Relaxed structures: In0.8125Ga0.1875As/In0.6875Al0.25Ga0.0625As0.5P0.5 on InP(001)

Each layer is strained to the substrate's lattice, and an alloy is one quasirandom cell.

A superlattice of the two layers (Al7As38Ga6In35P10), relaxed in r2SCAN:
96
Lattice="8.3226 0 0 0 8.3226 0 0 0 35.8038" pbc="T T T"
Ga 4.219 4.2 0.803
In 8.265 4.219 0.776
In 4.218 8.299 0.79
In 8.236 8.261 0.76
As 2.171 4.176 2.158
As 6.151 4.263 2.336
As 2.067 8.317 2.252
As 6.223 8.209 2.449
In 2.111 2.118 3.778
In 6.213 2.11 3.835
In 2.108 6.212 3.799
Ga 6.196 6.197 3.857
As 8.233 6.224 5.243
As 0.017 2.083 5.325
As 4.146 2.173 5.426
As 4.233 6.147 5.358
Ga 4.171 4.172 6.851
In 8.315 4.176 6.859
In 4.168 8.305 6.862
In 8.309 8.295 6.861
As 2.182 4.174 8.307
As 6.142 4.16 8.323
As 6.229 0.001 8.445
As 2.088 8.316 8.427
In 2.122 6.205 9.95
In 2.124 2.123 9.956
In 6.206 2.12 9.961
In 6.202 6.203 9.955
As 8.32 2.086 11.488
As 0.004 6.232 11.464
As 4.172 2.18 11.607
As 4.158 6.145 11.581
In 8.311 4.173 13.046
Ga 4.174 4.18 13.05
In 4.168 8.309 13.055
In 8.308 8.306 13.058
As 2.181 4.162 14.483
As 6.146 4.246 14.534
As 2.089 0.007 14.617
As 6.225 8.222 14.654
In 2.141 2.131 16.13
In 6.2 2.109 16.064
In 2.119 6.199 16.118
Ga 6.203 6.197 16.051
As 8.193 6.217 17.487
As 8.301 2.097 17.591
As 4.296 6.127 17.608
As 4.206 2.189 17.743
In 8.223 4.188 19.13
In 4.231 8.279 19.114
In 8.238 8.292 19.098
Al 4.271 4.199 19.153
As 2.176 4.217 20.445
As 2.076 8.276 20.564
P 6.151 4.183 20.661
As 6.228 8.308 20.8
In 2.121 2.122 22.001
Al 6.21 2.172 22.006
In 2.074 6.203 22.133
Al 6.251 6.155 22.073
As 8.225 2.109 23.388
P 8.192 6.21 23.444
As 4.267 2.199 23.509
As 4.29 6.13 23.57
In 8.218 8.3 24.922
In 4.251 0.025 24.973
Ga 4.216 4.142 25.026
In 8.283 4.18 24.972
P 2.175 4.171 26.294
P 6.162 4.068 26.425
As 2.069 8.304 26.4
P 6.244 0.094 26.538
Al 6.256 2.115 27.81
In 6.215 6.207 27.849
In 2.076 2.156 27.855
In 2.125 6.156 27.9
P 8.196 2.117 29.181
As 4.294 2.196 29.307
P 8.304 6.222 29.284
P 4.2 6.125 29.4
In 8.246 0.035 30.682
In 8.217 4.141 30.734
In 4.214 8.302 30.736
Al 4.262 4.19 30.781
As 2.163 4.146 32.061
As 2.061 0.018 32.177
P 6.152 4.173 32.28
As 6.237 8.321 32.389
Al 6.208 2.164 33.631
In 2.116 2.124 33.699
In 2.047 6.202 33.662
Al 6.26 6.168 33.656
P 8.205 6.22 35.018
As 8.193 2.098 35.062
As 4.258 6.145 35.101
As 4.294 2.189 35.177
